Relaxed structures from a DFT study of the recoil ejection of SiF3 from the surface of initially bare Si(100), with buckled dimers (p(2×2)), then modified (added F: 16.9 per nm²)

They can include metastable forms, forms that only their symmetry keeps from distorting, and reference structures, such as a clean host or a free molecule. Many lattices were held, and may come from another functional. Learned potentials proposed many of the starting structures, and made any amorphous part.

A slab (20 F, 16 H and 56 Si atoms), relaxed in r2SCAN with the first 32 atoms held:
92
Lattice="10.8715 0 0 0 10.8715 0 0 0 24.7" pbc="T T F"
H 0.814 0.797 2.007
H 6.227 0.815 2
H 1.92 1.904 2.007
H 7.338 1.927 2
H 3.515 3.532 2.007
H 8.969 3.509 2
H 4.622 4.638 2.007
H 10.08 4.62 2
H 6.25 6.233 2.007
H 0.791 6.251 2
H 7.356 7.339 2.007
H 1.903 7.362 2
H 3.533 8.945 2
H 8.951 8.968 2.007
H 4.644 10.056 2
H 10.057 10.074 2.007
Si 0 0 2.929
Si 5.436 0 2.929
Si 2.718 2.718 2.929
Si 8.154 2.718 2.929
Si 0 5.436 2.929
Si 5.436 5.436 2.929
Si 2.718 8.154 2.929
Si 8.154 8.154 2.929
Si 4.077 1.359 4.287
Si 9.513 1.359 4.287
Si 1.359 4.077 4.287
Si 6.795 4.077 4.287
Si 4.077 6.795 4.287
Si 9.513 6.795 4.287
Si 1.359 9.513 4.287
Si 6.795 9.513 4.287
Si 5.45 2.715 5.584
Si 2.727 5.43 5.629
Si 0.014 8.151 5.584
Si 8.163 10.866 5.629
Si 10.864 2.72 5.654
Si 8.146 5.428 5.71
Si 5.428 8.156 5.654
Si 2.71 10.864 5.71
Si 6.786 1.381 6.936
Si 4.117 4.052 6.932
Si 1.35 6.816 6.936
Si 9.553 9.488 6.932
Si 1.31 1.379 7.065
Si 9.531 4.039 7.078
Si 6.746 6.814 7.065
Si 4.095 9.475 7.078
Si 5.454 0.075 8.344
Si 2.714 2.805 8.317
Si 0.018 5.511 8.344
Si 8.149 8.241 8.318
Si 8.118 2.647 8.398
Si 5.352 5.414 8.395
Si 2.682 8.083 8.397
Si 10.787 10.851 8.394
Si 1.834 4.615 9.555
Si 7.269 10.051 9.556
Si 8.994 0.835 9.697
Si 4.046 1.444 9.679
Si 6.756 4.067 9.7
Si 3.559 6.271 9.696
Si 9.482 6.88 9.679
Si 1.32 9.504 9.698
F 0.512 2.239 10.807
F 9.596 4.056 10.798
F 5.948 7.675 10.809
F 4.159 9.491 10.798
Si 8.429 5.178 10.871
Si 2.993 10.613 10.869
Si 5.558 2.587 11.029
Si 0.123 8.025 11.028
Si 1.312 3.466 11.492
Si 6.747 8.902 11.493
F 6.542 1.427 11.565
F 1.108 6.866 11.565
Si 9.304 0.948 12.041
Si 3.873 6.38 12.041
F 2.551 2.703 12.117
F 7.986 8.14 12.119
F 5.022 3.288 12.345
F 10.458 8.727 12.344
F 8.176 5.427 12.413
F 2.738 10.861 12.411
F 10.75 0.558 12.555
F 5.317 5.985 12.552
F 8.925 2.329 12.71
F 0.477 4.027 12.7
F 2.92 5.295 12.711
F 3.499 7.761 12.712
F 5.911 9.463 12.701
F 8.355 10.732 12.713
